Relaxed point defects in HgCd2Se3 (Cc)

Each is one defect in a periodic cell, named by the atoms that it adds and removes. Nearby atoms may have rearranged, and its site needn't be the most stable one. Unless it was free, the lattice is the bulk crystal's, which may come from another functional.

Au in place of one Hg atom (AuCd16Hg7Se24, charge +3), relaxed in r2SCAN+rVV10:
48
Lattice="6.2462 -6.4851 -7.0659 6.2462 6.4851 -7.0659 8.7305 -6.4851 7.0616" pbc="T T T"
Hg 11.127 -1.158 -9.948
Se 9.914 -3.407 -9.661
Se 13.727 -1.093 -9.747
Se 9.923 1.106 -9.73
Cd 17.294 -3.241 -7.223
Cd 13.66 -1.143 -7.075
Hg 13.675 -5.409 -7.006
Cd 9.891 -3.182 -7.027
Hg 9.969 1.104 -7.013
Se 16.215 -5.385 -6.17
Se 12.379 -3.263 -6.198
Se 8.642 -1.063 -6.217
Se 12.476 1.034 -6.219
Se 8.688 3.274 -6.167
Se 8.912 -5.536 -6.035
Se 6.601 -5.784 -5.731
Hg 12.458 -7.677 -3.599
Cd 12.383 -3.3 -3.573
Hg 8.742 -1.029 -3.581
Cd 12.488 1.052 -3.59
Cd 16.178 -9.713 -3.518
Cd 16.151 -5.472 -3.547
Cd 5.178 -3.421 -3.537
Cd 5.065 1.035 -3.494
Cd 8.679 3.2 -3.529
Cd 8.824 -5.371 -3.256
Se 3.882 -1.198 -2.752
Se 11.188 -9.809 -2.746
Se 14.892 -3.29 -2.724
Se 11.271 -1.098 -2.712
Se 14.938 -7.597 -2.641
Se 11.328 -5.485 -2.626
Se 7.576 -3.205 -2.587
Se 7.504 1.075 -2.604
Au 14.51 -11.145 -0.681
Cd 15.156 -3.703 -0.21
Cd 3.757 -1.228 -0.157
Cd 10.642 -1.096 -0.236
Cd 14.886 -7.5 -0.017
Hg 11.129 -5.462 -0.008
Cd 7.453 -3.278 0.054
Se 6.188 -1.114 0.838
Se 13.506 -9.58 0.895
Se 9.898 -7.616 0.858
Se 13.625 -5.398 0.945
Se 9.961 -3.278 0.917
Hg 10.175 -7.85 3.479
Se 8.803 -5.55 4.212

Au in place of one Hg atom (AuCd32Hg15Se48, charge -1), relaxed in r2SCAN+rVV10:
96
Lattice="7.4884 -12.9701 -0.0022 7.4884 12.9701 -0.0022 -5.0041 0 14.1297" pbc="T T T"
Hg 3.72 -5.387 0.006
Hg 11.211 -5.405 0.004
Hg 7.48 1.088 0.004
Cd 11.254 3.242 -0.003
Au 7.526 -11.839 0.393
Se 13.743 -1.051 0.823
Se 6.23 -9.702 0.868
Se 9.969 -7.583 0.858
Se 6.247 -5.395 0.873
Se 2.477 -3.212 0.874
Se 9.969 -3.218 0.878
Se 6.234 -1.098 0.859
Se 2.53 1.08 0.877
Se 9.995 1.082 0.873
Se 6.239 3.276 0.88
Se 9.968 5.394 0.86
Se 6.249 7.573 0.871
Hg 6.192 11.848 3.445
Cd 6.22 -9.718 3.478
Cd 6.216 -5.415 3.51
Cd 2.476 -3.221 3.515
Cd 9.97 -3.244 3.521
Hg 6.215 -1.08 3.528
Cd 2.485 1.066 3.489
Cd 9.986 1.074 3.512
Cd 6.232 3.24 3.523
Hg 2.465 5.384 3.529
Hg 9.962 5.403 3.529
Cd 6.22 7.558 3.508
Se 4.992 -7.567 4.43
Se 8.709 -5.397 4.4
Se 4.967 -3.264 4.415
Se 1.229 -1.077 4.408
Se 8.739 -1.081 4.413
Se 4.972 1.096 4.419
Se 12.477 1.085 4.384
Se 1.221 3.211 4.416
Se 8.721 3.219 4.42
Se 4.993 5.399 4.414
Se 8.714 7.587 4.397
Se 4.963 9.691 4.435
Hg 4.966 -11.883 7.041
Cd 1.231 -1.067 7.034
Cd 1.238 3.239 7.049
Cd 4.969 -7.566 7.065
Hg 1.217 -5.391 7.072
Hg 8.705 -5.398 7.073
Cd 4.975 -3.245 7.06
Cd 8.723 -1.064 7.057
Hg 4.983 1.089 7.086
Cd 8.729 3.236 7.067
Cd 4.974 5.42 7.056
Cd 4.972 9.738 7.072
Se 7.467 -7.583 7.934
Se 3.719 -1.093 7.933
Se 11.212 -1.086 7.942
Se 0 1.085 7.944
Se 7.467 5.393 7.938
Se 3.726 -9.711 7.969
Se 3.74 -5.402 7.951
Se -0.022 -3.21 7.952
Se 7.463 -3.214 7.955
Se 7.496 1.085 7.979
Se 3.722 3.272 7.953
Se 3.74 7.572 7.953
Cd 3.677 -9.816 10.624
Cd 3.718 -5.421 10.593
Cd -0.025 -3.216 10.598
Cd 7.482 -3.226 10.608
Hg 3.733 -1.082 10.609
Cd -0.026 1.073 10.587
Cd 7.579 1.082 10.634
Cd 3.739 3.253 10.599
Hg -0.037 5.387 10.612
Hg 7.467 5.4 10.619
Cd 3.715 7.586 10.597
Hg 3.633 12.042 10.627
Se 2.506 -7.574 11.469
Se 6.217 -5.385 11.46
Se 2.47 -3.263 11.474
Se -1.274 -1.078 11.461
Se 6.24 -1.064 11.473
Se 2.47 1.1 11.46
Se -1.283 3.222 11.476
Se 6.215 3.215 11.475
Se 2.494 5.414 11.472
Se 6.217 7.588 11.459
Se 2.489 9.735 11.466
Se 9.956 1.12 11.713
Cd 2.459 -7.576 14.117
Cd 2.482 -3.246 14.117
Cd -1.271 -1.056 14.105
Cd 6.255 -1.076 14.124
Cd -1.264 3.22 14.127
Cd 2.477 5.422 14.112
Cd 2.459 9.759 14.116

Au in place of one Hg atom (AuCd32Hg15Se48, atomic moments summing to 0.7 μB), relaxed in r2SCAN+rVV10:
96
Lattice="7.4884 -12.9701 -0.0022 7.4884 12.9701 -0.0022 -5.0041 0 14.1297" pbc="T T T"
Au 7.522 -11.851 0.014
Cd 7.471 -7.664 0.006
Hg 3.738 -5.375 0.007
Hg 11.225 -5.415 0.008
Cd 7.493 -3.284 0.007
Cd 11.213 -1.058 0.001
Hg 7.46 1.088 0.004
Cd 3.757 3.217 0.002
Cd 11.225 3.229 0.002
Cd 7.481 5.462 0.007
Cd 7.486 9.84 -0.003
Se 13.72 -0.942 0.842
Se 6.22 -9.828 0.9
Se 9.968 -7.598 0.865
Se 6.256 -5.466 0.877
Se 2.478 -3.194 0.892
Se 9.98 -3.223 0.896
Se 6.226 -1.119 0.861
Se 2.46 1.093 0.855
Se 9.96 1.087 0.902
Se 6.236 3.298 0.888
Se 9.98 5.401 0.869
Se 6.257 7.65 0.876
Cd 6.231 -9.744 3.536
Cd 6.22 -5.415 3.514
Cd 2.484 -3.225 3.532
Cd 9.974 -3.243 3.538
Hg 6.226 -1.078 3.519
Cd 2.48 1.073 3.477
Cd 9.968 1.079 3.54
Cd 6.227 3.247 3.526
Hg 2.481 5.39 3.526
Hg 9.971 5.404 3.533
Cd 6.222 7.57 3.511
Hg 6.22 11.883 3.484
Se 4.996 -7.578 4.418
Se 8.713 -5.397 4.399
Se 4.973 -3.269 4.414
Se 1.236 -1.071 4.413
Se 8.733 -1.087 4.423
Se 4.964 1.096 4.4
Se 12.456 1.084 4.418
Se 1.229 3.213 4.421
Se 8.711 3.23 4.424
Se 4.993 5.415 4.415
Se 8.714 7.586 4.395
Se 4.977 9.718 4.416
Hg 4.98 -11.881 7.073
Cd 4.975 -7.565 7.061
Hg 1.24 -5.401 7.063
Hg 8.727 -5.387 7.065
Cd 4.98 -3.245 7.059
Cd 1.225 -1.069 7.052
Cd 8.712 -1.077 7.062
Hg 4.992 1.09 7.065
Cd 1.242 3.243 7.06
Cd 8.727 3.243 7.065
Cd 4.97 5.416 7.06
Cd 4.993 9.732 7.061
Se 7.468 -7.574 7.938
Se 3.716 -1.092 7.937
Se 11.209 -1.097 7.931
Se 7.463 5.396 7.944
Se 3.72 -9.705 7.969
Se 3.744 -5.405 7.968
Se -0.017 -3.22 7.965
Se 7.46 -3.222 7.975
Se -0.001 1.088 7.965
Se 7.493 1.085 7.974
Se 3.721 3.267 7.966
Se 3.745 7.579 7.967
Cd 3.729 -9.771 10.605
Cd 3.719 -5.423 10.609
Cd -0.011 -3.233 10.604
Cd 7.483 -3.237 10.62
Hg 3.735 -1.083 10.599
Cd -0.028 1.074 10.599
Cd 7.517 1.078 10.618
Cd 3.73 3.251 10.608
Hg -0.013 5.395 10.6
Hg 7.482 5.393 10.61
Cd 3.724 7.588 10.61
Hg 3.724 11.955 10.586
Se 2.499 -7.599 11.505
Se 6.214 -5.395 11.479
Se 2.472 -3.268 11.501
Se -1.261 -1.079 11.495
Se 6.238 -1.074 11.498
Se 2.463 1.096 11.476
Se -1.277 3.22 11.498
Se 6.216 3.216 11.498
Se 2.493 5.42 11.501
Se 6.219 7.583 11.476
Se 2.482 9.75 11.498
Se 9.969 1.094 11.563
Cd -1.271 -1.039 14.126
